Relaxed structures from a DFT study of the midpoint of the slip by 1/2[1-11] on (110) in a random bcc W0.917Re0.083 alloy

They can include metastable forms and reference structures, such as a clean host or a free molecule. Learned potentials proposed many of the starting structures, and made any amorphous part.

The alloy (Re6W66), relaxed in r2SCAN with the slip held at 50% of its length:
72
Lattice="7.3037 -5.1645 0 1.8259 10.3289 0 0.4565 -1.2911 13.6055" pbc="T T T"
Re 2.737 3.853 0.999
W 5.474 -3.869 1.088
W 1.833 -1.276 1.071
W 4.557 -1.285 1.086
W 7.311 -1.293 1.072
W 0.92 1.306 1.081
W 3.651 1.321 1.095
W 6.394 1.286 1.081
W 5.468 3.865 1.068
W 8.227 3.877 1.085
W 4.549 6.433 1.118
W 1.842 6.452 1.13
W 6.859 -3.882 3.513
W 3.199 -1.315 3.512
W 5.937 -1.295 3.519
W 2.285 1.272 3.533
W 5.012 1.297 3.521
W 7.763 1.294 3.524
W 1.378 3.899 3.477
W 4.087 3.886 3.464
W 6.84 3.872 3.508
W 5.926 6.45 3.521
W 2.289 9.016 3.513
Re 3.201 6.478 3.589
W 1.379 -0.005 5.749
W 6.846 -0.003 5.746
W 3.193 2.589 5.742
W 5.923 2.578 5.745
W 2.285 5.167 5.74
W 5.024 -2.577 5.752
W 7.763 -2.577 5.751
Re 4.114 -0.006 5.757
W 8.667 2.585 5.757
W 5.023 5.165 5.751
W 7.757 5.164 5.751
W 4.118 7.75 5.758
W 6.844 -3.872 7.982
W 3.202 -1.289 7.989
Re 5.927 -1.292 7.966
W 2.287 1.288 7.978
W 5.027 1.282 7.981
W 7.75 1.28 7.984
W 1.358 3.874 7.987
W 4.107 3.874 7.98
W 6.845 3.868 7.984
W 3.191 6.455 7.982
W 5.935 6.463 7.984
W 2.282 9.032 7.985
W 5.026 -2.568 10.224
W 7.755 -2.57 10.212
W 1.369 -0.006 10.218
W 4.117 -0.003 10.211
Re 6.847 0.004 10.233
W 3.199 2.582 10.216
W 5.934 2.58 10.224
W 8.671 2.576 10.224
W 2.282 5.167 10.222
W 5.027 5.176 10.219
W 7.76 5.168 10.22
W 4.111 7.75 10.228
W 2.283 1.287 12.438
W 5.022 1.278 12.439
W 1.369 3.878 12.444
W 6.844 -3.871 12.451
Re 3.198 -1.287 12.455
W 5.928 -1.291 12.455
W 7.765 1.284 12.458
W 4.103 3.875 12.463
W 6.84 3.871 12.456
W 3.199 6.454 12.465
W 5.93 6.457 12.459
W 2.284 9.039 12.454

The alloy (Re6W66), relaxed in r2SCAN with the slip held at 50% of its length:
72
Lattice="7.3037 -5.1645 0 1.8259 10.3289 0 -0.4565 1.2911 13.6051" pbc="T T T"
W 4.562 -1.292 1.083
W 7.316 -1.291 1.097
W 0.926 1.294 1.088
W 3.646 1.298 1.1
W 6.385 1.295 1.091
Re 2.743 3.87 1.099
W 5.467 3.872 1.1
W 8.221 3.878 1.083
W 1.823 6.461 1.086
W 4.56 6.452 1.077
W 7.311 6.455 1.091
W 3.655 9.037 1.087
W 6.404 -2.595 3.328
W 2.731 -0.025 3.311
W 5.474 -0.004 3.328
W 7.303 2.585 3.324
W 0.917 5.172 3.32
W 3.641 5.214 3.317
W 6.385 5.164 3.319
Re 2.735 7.739 3.267
W 5.476 7.741 3.313
W 1.837 10.307 3.329
W 1.842 2.587 3.365
W 4.553 2.58 3.366
W 4.104 0.012 5.749
W 4.097 7.744 5.72
W 1.377 7.76 5.728
W 5.013 -2.572 5.751
W 1.382 0.028 5.765
W 6.853 0 5.763
W 0.463 2.586 5.77
Re 3.201 2.574 5.831
W 5.929 2.584 5.763
W 2.291 5.128 5.756
W 5.014 5.147 5.757
W 7.761 5.168 5.75
W 6.839 -3.877 7.997
W 3.199 -1.281 7.989
W 5.927 -1.286 7.995
W 2.286 1.292 7.995
Re 5.022 1.287 7.99
W 7.754 1.292 7.988
W 1.368 3.873 8.005
W 4.116 3.86 8.001
W 6.839 3.861 7.996
W 3.197 6.458 7.98
W 5.929 6.453 7.987
W 2.28 9.034 7.98
W 5.022 -2.577 10.228
W 1.373 0.001 10.23
W 4.11 0.012 10.226
W 6.841 0.012 10.222
W 0.459 2.578 10.225
W 3.206 2.579 10.224
Re 5.935 2.587 10.234
W 2.287 5.165 10.223
W 5.023 5.164 10.228
W 7.757 5.16 10.225
W 1.367 7.748 10.22
W 4.112 7.754 10.219
W 6.853 -3.875 12.466
W 3.193 -1.287 12.465
W 5.936 -1.291 12.46
Re 2.287 1.296 12.461
W 5.019 1.292 12.468
W 7.762 1.288 12.461
W 1.371 3.87 12.46
W 4.1 3.868 12.465
W 6.844 3.871 12.466
W 5.927 6.448 12.463
W 3.19 6.454 12.464
W 2.283 9.039 12.458

The alloy (Re6W66), relaxed in r2SCAN with the slip held at 50% of its length:
72
Lattice="7.3037 -5.1645 0 1.8259 10.3289 0 1.3694 0 13.6046" pbc="T T T"
W 4.558 -1.29 1.1
W 7.309 -1.287 1.099
W 0.921 1.293 1.093
W 3.65 1.292 1.101
W 6.391 1.293 1.102
Re 2.74 3.874 1.1
W 5.474 3.874 1.1
W 8.226 3.874 1.109
W 1.831 6.453 1.105
W 4.557 6.456 1.1
W 7.307 6.457 1.103
W 3.65 9.039 1.094
W 6.397 -2.58 3.334
W 2.733 -0.001 3.325
W 5.482 -0.002 3.337
W 8.218 0.006 3.34
W 1.82 2.587 3.327
W 4.561 2.576 3.335
W 7.304 2.577 3.338
W 3.652 5.161 3.331
W 6.387 5.161 3.33
W 9.137 5.162 3.337
Re 2.741 7.744 3.33
W 5.471 7.744 3.328
W 4.548 -1.292 5.547
Re 3.641 1.287 5.507
W 7.315 -1.275 5.601
W 0.933 1.292 5.587
W 6.361 1.276 5.613
W 2.741 3.875 5.558
W 5.477 3.861 5.577
W 8.22 3.87 5.56
W 1.838 6.471 5.56
W 4.567 6.456 5.562
W 7.309 6.452 5.565
W 3.667 9.049 5.561
W 5.024 -2.57 7.995
W 7.756 -2.578 8.018
W 1.35 -0.012 8.013
W 4.139 0.011 7.959
W 3.192 2.571 7.966
W 5.953 2.583 8.028
W 8.667 2.562 7.997
W 2.261 5.161 7.996
W 5.017 5.161 7.997
W 7.759 5.162 7.997
W 4.108 7.751 7.988
Re 6.833 -0.003 8.051
W 6.844 -3.867 10.24
W 3.202 -1.284 10.232
W 5.935 -1.275 10.237
W 8.678 -1.285 10.234
W 2.293 1.283 10.227
W 5.02 1.291 10.232
Re 7.761 1.292 10.249
W 4.108 3.873 10.235
W 6.85 3.868 10.235
W 9.584 3.866 10.239
W 3.192 6.458 10.231
W 5.936 6.468 10.235
W 5.016 -2.582 12.47
W 7.761 -2.579 12.465
W 1.373 0.001 12.466
Re 4.11 0 12.463
W 6.842 0.001 12.466
W 3.197 2.579 12.462
W 5.93 2.573 12.467
W 8.675 2.582 12.474
W 2.283 5.168 12.468
W 5.018 5.161 12.465
W 7.756 5.157 12.474
W 4.108 7.75 12.47

The alloy (Re6W66), relaxed in r2SCAN with the slip held at 50% of its length:
72
Lattice="7.3037 -5.1645 0 1.8259 10.3289 0 -1.3694 0 13.604" pbc="T T T"
W 5.479 -3.872 1.103
W 1.826 -1.291 1.103
W 4.555 -1.291 1.106
W 7.311 -1.287 1.103
W 0.922 1.294 1.105
W 3.65 1.293 1.103
W 6.392 1.291 1.103
Re 2.738 3.873 1.102
W 5.476 3.872 1.104
W 8.227 3.877 1.114
W 1.829 6.457 1.105
W 4.558 6.455 1.114
W 3.644 -2.583 3.34
W 6.392 -2.578 3.344
W 0.005 -0.002 3.342
W 2.736 -0.004 3.344
W 5.473 0.003 3.347
W 1.833 2.58 3.348
W 4.558 2.577 3.345
W 7.307 2.583 3.335
W 0.92 5.166 3.341
W 3.649 5.16 3.34
W 6.386 5.161 3.344
Re 2.74 7.744 3.346
W 5.477 -3.876 5.573
W 1.835 -1.285 5.573
W 4.562 -1.281 5.585
W 7.306 -1.288 5.57
W 0.918 1.287 5.577
Re 3.656 1.293 5.585
W 6.385 1.291 5.576
W 2.743 3.87 5.584
W 5.472 3.865 5.574
W 8.219 3.869 5.569
W 1.828 6.461 5.567
W 4.563 6.46 5.573
W 3.654 -2.57 7.816
W 6.382 -2.579 7.807
W 0.004 -0.004 7.812
W 2.738 -0.003 7.824
Re 5.498 0.012 7.762
W 1.821 2.578 7.803
W 4.571 2.553 7.845
W 7.305 2.585 7.797
W 0.888 5.162 7.819
W 3.643 5.16 7.81
W 6.381 5.16 7.808
W 2.739 7.745 7.806
W 5.935 -1.256 10.198
W -0.458 1.291 10.239
W 2.307 1.285 10.237
W 1.377 3.871 10.244
W 4.116 3.868 10.249
W 6.847 3.866 10.24
W 0.467 6.467 10.245
W 3.194 6.456 10.242
W 5.938 6.463 10.242
W 2.28 9.042 10.244
W 3.187 -1.292 10.269
Re 4.997 1.287 10.268
W 5.024 -2.58 12.478
Re 1.366 0.007 12.481
W 4.111 -0.001 12.472
W 6.847 -0.002 12.472
W 0.453 2.581 12.466
W 3.187 2.576 12.484
W 5.933 2.576 12.47
W 2.281 5.161 12.483
W 5.019 5.157 12.485
W 7.764 5.164 12.475
W 1.37 7.75 12.483
W 4.105 7.749 12.477

The alloy (Re6W66), relaxed in r2SCAN with the slip held at 50% of its length:
72
Lattice="7.3037 -5.1645 0 1.8259 10.3289 0 0.4565 -1.2911 13.6042" pbc="T T T"
W 5.475 -3.869 1.118
W 1.822 -1.288 1.117
W 4.563 -1.295 1.125
W 7.319 -1.291 1.116
W 0.92 1.297 1.123
W 3.652 1.293 1.113
W 6.39 1.296 1.106
Re 2.744 3.868 1.107
W 5.475 3.867 1.102
W 8.223 3.873 1.118
W 1.828 6.46 1.114
W 4.552 6.459 1.122
W 7.309 -5.168 3.349
W 3.644 -2.582 3.349
W 2.736 -0.003 3.348
W 5.474 0.002 3.349
W 8.224 0.001 3.343
W 4.557 2.582 3.347
W 7.305 2.581 3.34
W 3.648 5.162 3.343
W 6.385 5.162 3.345
W 6.397 -2.581 3.351
W 1.834 2.577 3.358
Re 2.738 7.742 3.35
W 5.476 -3.873 5.587
W 1.832 -1.286 5.585
W 4.56 -1.289 5.584
W 7.299 -1.284 5.588
W 0.919 1.289 5.593
Re 3.658 1.285 5.597
W 6.39 1.292 5.583
W 2.739 3.876 5.587
W 5.476 3.866 5.578
W 8.22 3.872 5.576
W 1.83 6.461 5.583
W 4.564 6.458 5.583
W 7.303 -5.174 7.821
W 3.653 -2.57 7.824
W 6.384 -2.575 7.822
W 2.747 -0.005 7.83
Re 5.467 0.001 7.81
W 8.206 0 7.818
W 1.821 2.582 7.813
W 4.562 2.578 7.808
W 7.297 2.571 7.812
W 3.659 5.161 7.816
W 6.393 5.154 7.815
W 2.739 7.747 7.818
W 5.478 -3.872 10.05
W 3.663 1.303 10.021
Re 6.384 1.313 10.006
W 4.567 6.437 10.041
W 1.821 6.456 10.041
W 1.839 -1.282 10.09
W 4.563 -1.295 10.084
W 7.287 -1.257 10.054
W 0.918 1.298 10.051
W 2.735 3.88 10.058
W 5.492 3.851 10.068
W 8.22 3.857 10.063
W 5.027 1.293 12.446
W 7.75 1.275 12.45
W 6.852 -3.878 12.485
Re 3.197 -1.291 12.545
W 5.923 -1.316 12.496
W 2.302 1.261 12.468
W 1.37 3.861 12.484
W 4.106 3.882 12.496
W 6.84 3.894 12.504
W 3.191 6.47 12.48
W 5.916 6.474 12.476
W 2.288 9.048 12.497
